Relaxed crystal structures

Th4As3S (P2/c), relaxed in r2SCAN:
{"group": "P2/c", "cell": {"a": 7.264, "b": 8.413, "c": 7.289, "beta": 109.52}, "sites": [["Th", "4g", 0.2534, 0.1286, 0.0031], ["Th", "4g", 0.2575, 0.3786, 0.5005], ["As", "2e", 0, 0.1258, 0.25], ["As", "2e", 0, 0.6243, 0.25], ["As", "2f", 0.5, 0.8753, 0.25], ["S", "2f", 0.5, 0.3745, 0.25]]}

Th4Si3S (I4/mmm), relaxed in r2SCAN:
{"group": "I4/mmm", "cell": {"a": 5.976, "c": 11.985}, "sites": [["Th", "4c", 0, 0.5, 0], ["Th", "4e", 0, 0, 0.2484], ["Si", "2a", 0, 0, 0], ["Si", "4d", 0, 0.5, 0.25], ["S", "2b", 0, 0, 0.5]]}

Tb4As3S (I4/mmm), relaxed in r2SCAN:
{"group": "I4/mmm", "cell": {"a": 5.767, "c": 11.521}, "sites": [["Tb", "4c", 0, 0.5, 0], ["Tb", "4e", 0, 0, 0.2498], ["As", "2a", 0, 0, 0], ["As", "4d", 0, 0.5, 0.25], ["S", "2b", 0, 0, 0.5]]}

La4Sb3S (P2/c), relaxed in r2SCAN:
{"group": "P2/c", "cell": {"a": 7.839, "b": 9.068, "c": 7.846, "beta": 109.43}, "sites": [["La", "4g", 0.2539, 0.1307, 0.0061], ["La", "4g", 0.2603, 0.3808, 0.4985], ["Sb", "2e", 0, 0.1267, 0.25], ["Sb", "2e", 0, 0.6236, 0.25], ["Sb", "2f", 0.5, 0.873, 0.25], ["S", "2f", 0.5, 0.3784, 0.25]]}

Th4Si3S (Cmmm), relaxed in r2SCAN:
{"group": "Cmmm", "cell": {"a": 8.451, "b": 11.959, "c": 4.248}, "sites": [["Th", "4g", 0.2541, 0, 0], ["Th", "4j", 0, 0.2509, 0.5], ["Si", "2c", 0.5, 0, 0.5], ["Si", "4e", 0.25, 0.25, 0], ["S", "2d", 0, 0, 0.5]]}
